Relaxed structures: Fm-3m CaS(100) on P4/nmm CaHI(001)

1 cell of CaS(100) on 1 of CaHI(001), with [01-1] along [100]; the film is strained by −0.2% and −0.2% in the plane and +0.3% along its normal. The learned potential PET-MAD placed the film on the substrate, for up to three pairs of terminations. DFT then relaxed up to 6 Å on each side of the interface, with the rest of the substrate held and the rest of the film rigid, and the same atoms of each slab alone.

The interface (13 Ca, 6 H, 6 I and 7 S atoms), relaxed in r2SCAN+rVV10:
32
Lattice="4.0116 0 0 0 4.0116 0 0 0 57.6" pbc="T T F"
I 2.009 4.011 7.099
Ca 0.002 2.004 8.691
H 0.002 0 9.904
H 2.004 2.005 9.904
Ca 2.006 0 11.116
I 0 2.006 12.688
I 2.006 0 15.873
Ca 0 2.006 17.445
H 0 0 18.659
H 2.006 2.006 18.659
Ca 2.006 0 19.874
I 0 2.006 21.446
I 2.006 0 24.631
Ca 0 2.007 26.193
H 4.011 0.002 27.407
H 2.006 2.007 27.407
Ca 2.005 0.002 28.619
I 4.011 2.009 30.152
S 2.012 0.02 33.379
Ca 0.007 2.026 33.489
Ca 2.013 0.021 36.238
S 0.007 2.026 36.271
S 2.013 0.021 39.094
Ca 0.007 2.027 39.094
Ca 2.013 0.021 41.945
S 0.007 2.027 41.945
S 2.013 0.021 44.797
Ca 0.007 2.027 44.797
S 0.007 2.026 47.62
Ca 2.014 0.02 47.655
Ca 0.01 2.024 50.416
S 2.016 0.019 50.497

The strained slab of Fm-3m CaS(100) alone (7 Ca and 7 S atoms), relaxed in r2SCAN+rVV10:
14
Lattice="4.0116 0 0 0 4.0116 0 0 0 30.24" pbc="T T F"
S 2.015 0.025 6.565
Ca 0.009 2.03 6.659
Ca 2.015 0.025 9.417
S 0.009 2.031 9.439
S 2.014 0.027 12.269
Ca 0.009 2.033 12.269
Ca 2.014 0.027 15.12
S 0.009 2.033 15.12
S 2.014 0.027 17.971
Ca 0.009 2.033 17.971
Ca 2.016 0.026 20.83
S 0.009 2.032 20.795
Ca 0.012 2.03 23.591
S 2.018 0.025 23.672
